Relaxed structures: F-43m SiGe(110) on Pnma Sr2Sn(100)

5 cells of SiGe(110) on 2 of Sr2Sn(100), with [001] along [010]; the film is strained by +3.1% and −3.3% in the plane and +0.7% along its normal. The learned potential PET-MAD placed the film on the substrate, for up to three pairs of terminations. DFT then relaxed up to 6 Å on each side of the interface, with the rest of the substrate held and the rest of the film rigid, and the same atoms of each slab alone.

The interface (Ge60H10Si60Sn24Sr48), relaxed in r2SCAN+rVV10:
202
Lattice="5.3505 0 0 0 20.1553 0 0 0 61.44" pbc="T T F"
Sr 1.34 8.2 6.643
Sr 1.34 18.277 6.643
Sr 1.336 4.123 7.125
Sr 1.336 14.201 7.125
Sn 4.017 6.237 7.911
Sn 4.017 16.315 7.911
Sn 1.341 1.127 8.361
Sn 1.341 11.204 8.361
Sr 4.016 9.497 9.079
Sr 4.016 19.574 9.079
Sr 4.018 3.242 10.051
Sr 4.018 13.319 10.051
Sr 1.345 6.861 10.505
Sr 1.345 16.938 10.505
Sr 1.338 0.743 11.67
Sr 1.338 10.821 11.67
Sn 4.013 9 12.448
Sn 4.013 19.078 12.448
Sn 1.338 3.962 12.468
Sn 1.338 14.039 12.468
Sr 4.013 5.782 13.246
Sr 4.013 15.859 13.246
Sr 4.013 1.824 14.376
Sr 4.013 11.902 14.376
Sr 1.338 8.253 14.734
Sr 1.338 18.331 14.734
Sr 1.338 4.296 15.864
Sr 1.338 14.373 15.864
Sn 4.013 6.116 16.642
Sn 4.013 16.194 16.642
Sn 1.338 1.077 16.662
Sn 1.338 11.155 16.662
Sr 4.013 9.335 17.44
Sr 4.013 19.412 17.44
Sr 4.013 3.214 18.57
Sr 4.013 13.292 18.57
Sr 1.338 6.863 18.928
Sr 1.338 16.941 18.928
Sr 1.338 0.743 20.058
Sr 1.338 10.821 20.058
Sn 4.013 9 20.836
Sn 4.013 19.078 20.836
Sn 1.338 3.962 20.856
Sn 1.338 14.039 20.856
Sr 4.013 5.782 21.634
Sr 4.013 15.859 21.634
Sr 4.013 1.824 22.764
Sr 4.013 11.902 22.764
Sr 1.338 8.253 23.122
Sr 1.338 18.331 23.122
Sr 1.338 4.296 24.252
Sr 1.338 14.373 24.252
Sn 1.338 1.077 25.05
Sn 4.013 6.116 25.03
Sn 1.338 11.155 25.05
Sn 4.013 16.194 25.03
Sr 4.014 9.287 25.91
Sr 4.033 19.359 25.895
Sr 3.989 13.173 26.704
Sr 4.014 3.151 26.826
Sr 1.341 16.891 27.315
Sr 1.278 6.809 27.509
Sr 1.357 0.428 28.542
Sr 1.295 10.582 28.685
Sn 1.281 13.855 28.674
Sn 1.353 3.746 28.756
Sn 4.043 8.824 29.21
Sn 4.069 18.759 29.19
Sr 3.94 15.656 29.922
Sr 3.759 12.042 30.447
Sr 3.72 5.816 30.646
Sr 3.719 1.808 30.875
Ge 1.036 3.812 31.354
Ge 1.339 7.669 31.644
Ge 1.259 15.877 31.724
Si 5.234 18.082 31.674
Si 5.162 9.54 31.78
Ge 1.394 20.023 31.756
Ge 1.124 11.728 31.862
Si 5.274 13.882 32.069
Si 0.594 5.648 32.839
Si 0.641 1.965 32.872
Si 2.232 3.637 33.814
Si 2.484 7.672 33.822
Ge 3.835 9.706 33.832
Si 2.523 15.876 33.809
Ge 3.945 17.848 33.784
Si 2.609 19.858 33.839
Si 2.482 11.73 33.854
Ge 3.805 13.811 33.919
Ge 3.865 1.78 34.044
Ge 3.8 5.628 33.969
Si 5.191 9.755 35.843
Ge 1.191 15.839 35.84
Si 5.215 17.849 35.84
Ge 1.228 19.852 35.846
Si 5.183 5.731 35.92
Ge 1.181 7.744 35.863
Ge 1.167 11.777 35.869
Si 5.182 13.81 35.879
Si 5.242 1.715 35.966
Ge 1.151 3.739 35.962
Ge 3.849 1.71 37.861
Si 2.53 3.726 37.86
Ge 3.849 5.741 37.861
Si 2.53 7.757 37.86
Ge 3.849 9.772 37.861
Si 2.53 11.788 37.86
Ge 3.849 13.803 37.861
Si 2.53 15.819 37.86
Ge 3.849 17.834 37.861
Si 2.53 19.85 37.86
Si 5.205 1.71 39.829
Ge 1.173 3.726 39.829
Si 5.205 5.741 39.829
Ge 1.173 7.757 39.829
Si 5.205 9.772 39.829
Ge 1.173 11.788 39.829
Si 5.205 13.803 39.829
Ge 1.173 15.819 39.829
Si 5.205 17.834 39.829
Ge 1.173 19.85 39.829
Ge 3.849 1.71 41.798
Si 2.53 3.726 41.797
Ge 3.849 5.741 41.798
Si 2.53 7.757 41.797
Ge 3.849 9.772 41.798
Si 2.53 11.788 41.797
Ge 3.849 13.803 41.798
Si 2.53 15.819 41.797
Ge 3.849 17.834 41.798
Si 2.53 19.85 41.797
Si 5.205 1.71 43.766
Ge 1.173 3.726 43.767
Si 5.205 5.741 43.766
Ge 1.173 7.757 43.767
Si 5.205 9.772 43.766
Ge 1.173 11.788 43.767
Si 5.205 13.803 43.766
Ge 1.173 15.819 43.767
Si 5.205 17.834 43.766
Ge 1.173 19.85 43.767
Ge 3.849 1.71 45.735
Si 2.53 3.726 45.735
Ge 3.849 5.741 45.735
Si 2.53 7.757 45.735
Ge 3.849 9.772 45.735
Si 2.53 11.788 45.735
Ge 3.849 13.803 45.735
Si 2.53 15.819 45.735
Ge 3.849 17.834 45.735
Si 2.53 19.85 45.735
Si 5.205 1.71 47.703
Ge 1.173 3.726 47.704
Si 5.205 5.741 47.703
Ge 1.173 7.757 47.704
Si 5.205 9.772 47.703
Ge 1.173 11.788 47.704
Si 5.205 13.803 47.703
Ge 1.173 15.819 47.704
Si 5.205 17.834 47.703
Ge 1.173 19.85 47.704
Ge 3.851 1.714 49.671
Si 2.53 3.73 49.672
Ge 3.851 5.745 49.671
Si 2.53 7.761 49.672
Ge 3.851 9.776 49.671
Si 2.53 11.792 49.672
Ge 3.851 13.807 49.671
Si 2.53 15.823 49.672
Ge 3.851 17.838 49.671
Si 2.53 19.854 49.672
Si 5.206 1.717 51.641
Ge 1.178 3.732 51.638
Si 5.206 5.748 51.641
Ge 1.178 7.763 51.638
Si 5.206 9.779 51.641
Ge 1.178 11.794 51.638
Si 5.206 13.81 51.641
Ge 1.178 15.825 51.638
Si 5.206 17.841 51.641
Ge 1.178 19.856 51.638
Ge 3.835 1.722 53.587
Si 2.537 3.737 53.597
Ge 3.835 5.753 53.587
Si 2.537 7.768 53.597
Ge 3.835 9.784 53.587
Si 2.537 11.799 53.597
Ge 3.835 13.815 53.587
Si 2.537 15.83 53.597
Ge 3.835 17.846 53.587
Si 2.537 19.861 53.597
H 4.761 1.724 54.815
H 1.626 3.738 54.781
H 4.761 5.755 54.815
H 1.626 7.769 54.781
H 4.761 9.786 54.815
H 1.626 11.8 54.781
H 4.761 13.817 54.815
H 1.626 15.831 54.781
H 4.761 17.848 54.815
H 1.626 19.863 54.781

The strained slab of F-43m SiGe(110) alone (Ge60H10Si60), relaxed in r2SCAN+rVV10:
130
Lattice="5.3505 0 0 0 20.1553 0 0 0 38.4" pbc="T T F"
Ge 1.408 3.746 7.619
Ge 1.408 7.778 7.618
Ge 1.408 11.809 7.618
Ge 1.408 15.839 7.618
Ge 1.407 19.87 7.619
Si 0.295 1.731 8.392
Si 0.295 5.762 8.391
Si 0.295 9.793 8.391
Si 0.295 13.824 8.391
Si 0.295 17.855 8.391
Si 2.489 3.746 9.818
Si 2.488 7.777 9.818
Si 2.488 11.808 9.818
Si 2.488 15.839 9.818
Si 2.488 19.87 9.818
Ge 3.83 1.73 9.903
Ge 3.83 5.761 9.903
Ge 3.83 9.792 9.903
Ge 3.83 13.823 9.903
Ge 3.83 17.854 9.903
Ge 1.191 3.745 11.848
Ge 1.191 7.776 11.848
Ge 1.191 11.807 11.848
Ge 1.191 15.838 11.848
Ge 1.191 19.869 11.848
Si 5.211 1.73 11.877
Si 5.211 5.761 11.877
Si 5.211 9.792 11.877
Si 5.21 13.823 11.877
Si 5.21 17.854 11.877
Ge 3.846 1.728 13.84
Si 2.528 3.743 13.84
Ge 3.846 5.759 13.84
Si 2.528 7.774 13.84
Ge 3.846 9.79 13.84
Si 2.528 11.805 13.84
Ge 3.846 13.821 13.84
Si 2.528 15.836 13.84
Ge 3.846 17.852 13.84
Si 2.528 19.867 13.84
Si 5.203 1.728 15.808
Ge 1.171 3.743 15.809
Si 5.203 5.759 15.808
Ge 1.171 7.774 15.809
Si 5.203 9.79 15.808
Ge 1.171 11.805 15.809
Si 5.203 13.821 15.808
Ge 1.171 15.836 15.809
Si 5.203 17.852 15.808
Ge 1.171 19.867 15.809
Ge 3.846 1.728 17.777
Si 2.528 3.743 17.777
Ge 3.846 5.759 17.777
Si 2.528 7.774 17.777
Ge 3.846 9.79 17.777
Si 2.528 11.805 17.777
Ge 3.846 13.821 17.777
Si 2.528 15.836 17.777
Ge 3.846 17.852 17.777
Si 2.528 19.867 17.777
Si 5.203 1.728 19.746
Ge 1.171 3.743 19.746
Si 5.203 5.759 19.746
Ge 1.171 7.774 19.746
Si 5.203 9.79 19.746
Ge 1.171 11.805 19.746
Si 5.203 13.821 19.746
Ge 1.171 15.836 19.746
Si 5.203 17.852 19.746
Ge 1.171 19.867 19.746
Ge 3.846 1.728 21.715
Si 2.528 3.743 21.714
Ge 3.846 5.759 21.715
Si 2.528 7.774 21.714
Ge 3.846 9.79 21.715
Si 2.528 11.805 21.714
Ge 3.846 13.821 21.715
Si 2.528 15.836 21.714
Ge 3.846 17.852 21.715
Si 2.528 19.867 21.714
Si 5.203 1.728 23.683
Ge 1.171 3.743 23.683
Si 5.203 5.759 23.683
Ge 1.171 7.774 23.683
Si 5.203 9.79 23.683
Ge 1.171 11.805 23.683
Si 5.203 13.821 23.683
Ge 1.171 15.836 23.683
Si 5.203 17.852 23.683
Ge 1.171 19.867 23.683
Ge 3.849 1.731 25.65
Si 2.528 3.747 25.651
Ge 3.849 5.762 25.65
Si 2.528 7.778 25.651
Ge 3.849 9.793 25.65
Si 2.528 11.809 25.651
Ge 3.849 13.824 25.65
Si 2.528 15.84 25.651
Ge 3.849 17.855 25.65
Si 2.528 19.871 25.651
Si 5.204 1.735 27.621
Ge 1.176 3.75 27.618
Si 5.204 5.766 27.621
Ge 1.176 7.781 27.618
Si 5.204 9.797 27.621
Ge 1.176 11.812 27.618
Si 5.204 13.828 27.621
Ge 1.176 15.843 27.618
Si 5.204 17.859 27.621
Ge 1.176 19.874 27.618
Ge 3.833 1.739 29.566
Si 2.535 3.755 29.577
Ge 3.833 5.77 29.566
Si 2.535 7.786 29.577
Ge 3.833 9.801 29.566
Si 2.535 11.817 29.577
Ge 3.833 13.832 29.566
Si 2.535 15.848 29.577
Ge 3.833 17.863 29.566
Si 2.535 19.879 29.577
H 4.759 1.741 30.794
H 1.624 3.756 30.761
H 4.759 5.772 30.794
H 1.624 7.787 30.761
H 4.759 9.803 30.794
H 1.624 11.818 30.761
H 4.759 13.834 30.794
H 1.624 15.849 30.761
H 4.759 17.866 30.794
H 1.624 19.88 30.761
